Relaxed crystal structures

Be4TeSe3 (Pmn21), relaxed in r2SCAN+rVV10:
{"group": "Pmn2_1", "cell": {"a": 7.436, "b": 6.434, "c": 6.135}, "sites": [["Te", "2a", 0, 0.8355, 0], ["Se", "4b", 0.2511, 0.3351, -0.0004], ["Se", "2a", 0, 0.174, 0.4996], ["Be", "4b", 0.2628, 0.6577, 0.8662], ["Be", "2a", 0, 0.1884, 0.8658], ["Be", "2a", 0, 0.8387, 0.3943]]}
